Relaxed structures from a DFT study of the gas-phase reaction HfI4 + cyclo[NHSiH2NHSiH2] → Hf(cyclo[NSiH2NHSiH2])I3 + HI; second reactant: a molecular model of a silazane ring of two Si, surface modeled: silicon nitride

They can include metastable forms and fragments. Learned potentials proposed many of the starting structures.

A free molecule (5 H, 1 Hf, 3 I, 2 N and 2 Si atoms, singlet), relaxed in ωB97X-D3(BJ):
13
pbc="F F F"
Hf 1.14 1.801 -0.519
I 1.787 2.683 1.911
I -0.492 3.443 -1.844
I 3.24 1.14 -2.024
N 0.14 0.162 -0.144
Si -0.697 -1.133 -0.986
H -1.808 -0.652 -1.844
H 0.206 -1.974 -1.811
N -1.146 -1.78 0.55
H -1.671 -2.586 0.835
Si -0.329 -0.523 1.412
H 0.822 -0.953 2.242
H -1.192 0.372 2.22

The reactants' complex (6 H, 1 Hf, 4 I, 2 N and 2 Si atoms, singlet), relaxed in ωB97X-D3(BJ):
15
pbc="F F F"
Hf 1.137 1.804 -0.152
I -0.224 2.763 1.979
I 2.93 3.789 -0.263
I 2.814 -0.23 0.31
I 0.243 2.076 -2.689
N -0.559 0.236 -0.09
H -1.373 0.822 -0.259
Si -0.488 -1.205 -1.168
H 0.741 -1.344 -1.97
H -1.679 -1.224 -2.049
N -0.583 -2.166 0.261
H -0.433 -3.146 0.421
Si -0.743 -0.834 1.346
H -2.084 -0.636 1.944
H 0.299 -0.704 2.38
